Relaxed structures: I41/amd YVO4(100) on Fm-3m GeTe(111)

2 cells of YVO4(100) on 6 of GeTe(111), with [010] along [1-21]; the film is strained by +2.5% and +0.3% in the plane and −0.5% along its normal. The learned potential PET-MAD placed the film on the substrate, for up to three pairs of terminations. DFT then relaxed up to 6 Å on each side of the interface, with the rest of the substrate held and the rest of the film rigid, and the same atoms of each slab alone.

The interface (42 Ge, 96 O, 42 Te, 24 V and 24 Y atoms), relaxed in r2SCAN+rVV10:
228
Lattice="0 7.2808 0 -12.6107 0 0 0 0 60.48" pbc="T T F"
Ge -10.495 6.057 7.488
Ge -6.291 6.057 7.488
Ge -2.088 6.057 7.488
Te -10.505 1.146 8.878
Te -6.301 1.146 8.878
Te -2.098 1.146 8.878
Te -12.596 4.823 8.859
Te -8.393 4.823 8.859
Te -4.189 4.823 8.859
Ge -12.603 0.042 10.412
Ge -8.399 0.042 10.412
Ge -4.196 0.042 10.412
Ge -10.504 3.708 10.93
Ge -6.301 3.708 10.93
Ge -2.097 3.708 10.93
Te -12.607 2.41 12.395
Te -8.403 2.41 12.395
Te -4.2 2.41 12.395
Te -10.508 6.015 12.48
Te -6.304 6.015 12.48
Te -2.101 6.015 12.48
Ge -10.509 1.214 14.162
Ge -6.305 1.214 14.162
Ge -2.102 1.214 14.162
Ge -8.407 4.854 14.162
Ge -4.204 4.854 14.162
Ge 0 4.854 14.162
Te -8.407 0 15.878
Te -4.204 0 15.878
Te 0 0 15.878
Te -10.509 3.64 15.878
Te -6.305 3.64 15.878
Te -2.102 3.64 15.878
Ge -8.407 2.427 17.594
Ge -4.204 2.427 17.594
Ge 0 2.427 17.594
Ge -10.509 6.067 17.594
Ge -6.305 6.067 17.594
Ge -2.102 6.067 17.594
Te -10.509 1.214 19.31
Te -6.305 1.214 19.31
Te -2.102 1.214 19.31
Te -8.407 4.854 19.31
Te -4.204 4.854 19.31
Te 0 4.854 19.31
Ge -8.407 0 21.026
Ge -4.204 0 21.026
Ge 0 0 21.026
Ge -10.509 3.64 21.026
Ge -6.305 3.64 21.026
Ge -2.102 3.64 21.026
Te -8.407 2.427 22.742
Te -4.204 2.427 22.742
Te 0 2.427 22.742
Te -10.509 6.067 22.742
Te -6.305 6.067 22.742
Te -2.102 6.067 22.742
Ge -10.509 1.214 24.459
Ge -6.305 1.214 24.459
Ge -2.102 1.214 24.459
Ge -8.407 4.854 24.459
Ge -4.204 4.854 24.459
Ge 0 4.854 24.459
Te -10.525 3.655 26.142
Te -6.332 3.67 26.139
Te -2.071 3.671 26.147
Te -12.602 0.036 26.193
Te -8.45 0.033 26.178
Te -4.192 0.038 26.185
Ge -10.473 6.018 27.617
Ge -6.17 6.002 27.717
Ge -2.17 6.002 27.661
Ge -12.595 2.325 28.142
Ge -8.375 2.329 28.103
Ge -4.186 2.432 28.175
Te -4.215 5.035 29.501
Te -10.489 1.14 29.669
Te -2.107 1.213 29.699
Te -6.279 1.264 29.681
Te -8.484 4.893 29.661
Te -12.522 4.779 29.842
Ge -6.321 3.712 30.884
Ge -10.402 3.472 30.982
Ge -2.032 3.532 31.071
O -1.128 2.728 32.739
O -7.48 2.729 32.808
O -6.776 6.311 32.787
O -0.477 6.345 32.812
O -9.064 0.408 33.91
O -2.781 0.401 33.91
O -11.52 1.418 34.007
O -5.24 1.371 33.995
O -5.241 4.006 34.012
O -9.093 5.048 33.951
O -2.758 5.025 33.975
V -7.951 6.357 33.973
V -1.647 6.366 33.998
Y -9.478 2.736 34.069
V -6.358 2.687 34.065
Y -3.194 2.7 34.116
V -0.03 2.721 34.055
O -11.59 4.065 34.107
Y -4.843 6.34 34.094
Y -11.141 6.382 34.102
O -1.177 2.669 35.347
O -6.885 6.363 35.344
O -7.466 2.693 35.382
O -0.581 6.405 35.363
O -10.008 2.711 36.276
O -3.703 2.707 36.28
O -10.637 6.367 36.275
O -4.336 6.356 36.272
O -8.439 0.398 37.585
O -2.141 0.399 37.586
O -12.207 1.387 37.574
O -5.899 1.383 37.584
V -11.132 2.713 37.576
Y -7.982 2.71 37.588
V -4.831 2.71 37.585
Y -1.665 2.709 37.58
O -12.209 4.038 37.564
O -5.901 4.038 37.576
O -8.443 5.025 37.572
O -2.138 5.023 37.571
V -9.513 6.354 37.58
Y -6.375 6.351 37.565
V -3.21 6.351 37.578
Y -0.066 6.354 37.571
O -10.039 2.71 38.893
O -3.733 2.71 38.893
O -10.608 6.347 38.892
O -4.303 6.347 38.892
O -7.461 2.712 39.793
O -1.156 2.712 39.793
O -6.879 6.345 39.791
O -0.573 6.345 39.791
O -9.038 0.407 41.106
O -2.733 0.407 41.106
O -11.612 1.365 41.106
O -5.307 1.365 41.106
Y -9.518 2.707 41.109
V -6.363 2.71 41.109
Y -3.213 2.707 41.109
V -0.058 2.71 41.109
O -11.607 4.05 41.112
O -5.301 4.05 41.112
O -9.036 5.007 41.111
O -2.731 5.007 41.111
Y -11.127 6.348 41.11
V -7.977 6.347 41.108
Y -4.821 6.348 41.11
V -1.671 6.347 41.108
O -7.455 2.707 42.427
O -1.15 2.707 42.427
O -6.886 6.35 42.428
O -0.581 6.35 42.428
O -10.031 2.704 43.327
O -3.726 2.704 43.327
O -10.614 6.352 43.328
O -4.309 6.352 43.328
O -8.454 0.41 44.647
O -2.149 0.41 44.647
O -12.188 1.367 44.647
O -5.883 1.367 44.647
V -11.129 2.707 44.643
Y -7.974 2.708 44.645
V -4.824 2.707 44.643
Y -1.669 2.708 44.645
O -12.191 4.048 44.641
O -5.885 4.048 44.641
O -8.459 5.006 44.641
O -2.154 5.006 44.641
Y -6.365 6.348 44.644
Y -0.06 6.348 44.644
V -9.516 6.35 44.644
V -3.21 6.35 44.644
O -10.039 2.71 45.964
O -3.733 2.71 45.964
O -10.608 6.347 45.962
O -4.303 6.347 45.962
O -7.461 2.712 46.864
O -1.156 2.712 46.864
O -6.879 6.345 46.862
O -0.573 6.345 46.862
O -9.052 0.39 48.171
O -2.747 0.39 48.171
O -11.594 1.383 48.169
O -5.289 1.383 48.169
Y -9.528 2.708 48.192
V -6.361 2.708 48.171
Y -3.223 2.708 48.192
V -0.056 2.708 48.171
O -11.594 4.033 48.177
O -5.288 4.033 48.177
O -9.049 5.023 48.174
O -2.743 5.023 48.174
Y -11.115 6.349 48.193
V -7.977 6.347 48.171
Y -4.81 6.349 48.193
V -1.672 6.347 48.171
O -7.489 2.703 49.47
O -1.184 2.703 49.47
O -6.849 6.35 49.47
O -0.544 6.35 49.47
O -10.034 2.702 50.401
O -3.729 2.702 50.401
O -10.607 6.348 50.402
O -4.302 6.348 50.402
Y -8.018 2.704 51.638
Y -1.713 2.704 51.638
Y -6.32 6.345 51.636
Y -0.015 6.345 51.636
O -8.393 0.383 51.823
O -2.087 0.383 51.823
O -12.247 1.388 51.82
O -5.942 1.388 51.82
V -11.119 2.705 51.77
V -4.814 2.705 51.77
O -12.249 4.021 51.817
O -5.944 4.021 51.817
O -8.393 5.029 51.818
O -2.088 5.029 51.818
V -9.523 6.346 51.771
V -3.217 6.346 51.771
O -9.952 2.709 52.952
O -3.647 2.709 52.952
O -10.691 6.343 52.952
O -4.385 6.343 52.952

The strained slab of I41/amd YVO4(100) alone (96 O, 24 V and 24 Y atoms), relaxed in r2SCAN+rVV10:
144
Lattice="0 7.2808 0 -12.6107 0 0 0 0 33.6" pbc="T T F"
O -7.53 2.69 6.724
O -1.225 2.689 6.724
O -6.796 6.331 6.724
O -0.491 6.331 6.724
O -9.089 0.37 7.863
O -2.783 0.369 7.863
O -11.544 1.37 7.864
O -5.238 1.371 7.864
V -6.367 2.691 7.911
V -0.061 2.69 7.911
O -11.544 4.01 7.863
O -5.239 4.011 7.863
O -9.088 5.011 7.863
O -2.783 5.01 7.863
V -7.961 6.331 7.91
V -1.655 6.33 7.91
Y -9.468 2.69 8.034
Y -3.163 2.69 8.034
Y -11.164 6.33 8.034
Y -4.859 6.331 8.034
O -7.443 2.69 9.281
O -1.137 2.691 9.28
O -6.885 6.331 9.28
O -0.58 6.33 9.28
O -9.996 2.691 10.205
O -3.691 2.691 10.205
O -10.637 6.332 10.204
O -4.331 6.332 10.204
O -8.438 0.379 11.504
O -2.132 0.379 11.504
O -12.196 1.364 11.505
O -5.891 1.364 11.505
V -11.125 2.692 11.504
Y -7.959 2.692 11.489
V -4.82 2.692 11.504
Y -1.654 2.692 11.489
O -12.197 4.019 11.502
O -5.891 4.019 11.503
O -8.437 5.005 11.503
O -2.132 5.005 11.503
V -9.508 6.332 11.504
Y -6.369 6.332 11.489
V -3.203 6.332 11.504
Y -0.064 6.332 11.489
O -10.033 2.694 12.816
O -3.728 2.694 12.816
O -10.602 6.331 12.815
O -4.297 6.331 12.815
O -7.456 2.696 13.716
O -1.15 2.696 13.716
O -6.873 6.329 13.715
O -0.568 6.329 13.715
O -9.032 0.391 15.029
O -2.727 0.391 15.029
O -11.606 1.35 15.029
O -5.301 1.35 15.029
Y -9.512 2.691 15.032
V -6.357 2.694 15.032
Y -3.207 2.691 15.032
V -0.052 2.694 15.032
O -11.601 4.034 15.035
O -5.296 4.034 15.035
O -9.03 4.991 15.035
O -2.725 4.991 15.035
Y -11.121 6.333 15.033
V -7.971 6.331 15.031
Y -4.816 6.333 15.033
V -1.666 6.331 15.031
O -7.449 2.691 16.35
O -1.144 2.691 16.35
O -6.88 6.335 16.352
O -0.575 6.335 16.352
O -10.026 2.689 17.25
O -3.72 2.689 17.25
O -10.608 6.336 17.252
O -4.303 6.336 17.252
O -8.448 0.394 18.57
O -2.143 0.394 18.57
O -12.183 1.351 18.57
O -5.878 1.351 18.57
V -11.124 2.691 18.567
Y -7.968 2.692 18.569
V -4.818 2.691 18.567
Y -1.663 2.692 18.569
O -12.185 4.032 18.565
O -5.88 4.032 18.565
O -8.454 4.99 18.565
O -2.148 4.99 18.565
V -9.51 6.334 18.567
Y -6.36 6.332 18.568
V -3.204 6.334 18.567
Y -0.054 6.332 18.568
O -10.033 2.694 19.887
O -3.728 2.694 19.887
O -10.602 6.331 19.886
O -4.297 6.331 19.886
O -7.456 2.696 20.787
O -1.15 2.696 20.787
O -6.873 6.329 20.785
O -0.568 6.329 20.785
O -9.046 0.374 22.094
O -2.741 0.374 22.094
O -11.588 1.367 22.092
O -5.283 1.367 22.092
Y -9.522 2.692 22.116
V -6.356 2.692 22.095
Y -3.217 2.692 22.116
V -0.05 2.692 22.095
O -11.588 4.017 22.1
O -5.282 4.017 22.1
O -9.043 5.007 22.098
O -2.738 5.007 22.098
Y -11.109 6.333 22.116
V -7.971 6.331 22.094
Y -4.804 6.333 22.116
V -1.666 6.331 22.094
O -7.483 2.687 23.393
O -1.178 2.687 23.393
O -6.844 6.334 23.393
O -0.538 6.334 23.393
O -10.028 2.686 24.324
O -3.723 2.686 24.324
O -10.601 6.332 24.325
O -4.296 6.332 24.325
Y -8.012 2.688 25.561
Y -1.707 2.688 25.561
Y -6.314 6.329 25.56
Y -0.009 6.329 25.56
O -8.387 0.367 25.747
O -2.082 0.367 25.747
O -12.242 1.372 25.744
O -5.936 1.372 25.744
V -11.114 2.689 25.693
V -4.808 2.689 25.693
O -12.244 4.006 25.741
O -5.938 4.006 25.741
O -8.388 5.013 25.741
O -2.082 5.013 25.741
V -9.517 6.331 25.694
V -3.212 6.331 25.694
O -9.946 2.693 26.875
O -3.641 2.693 26.875
O -10.685 6.328 26.875
O -4.38 6.328 26.875
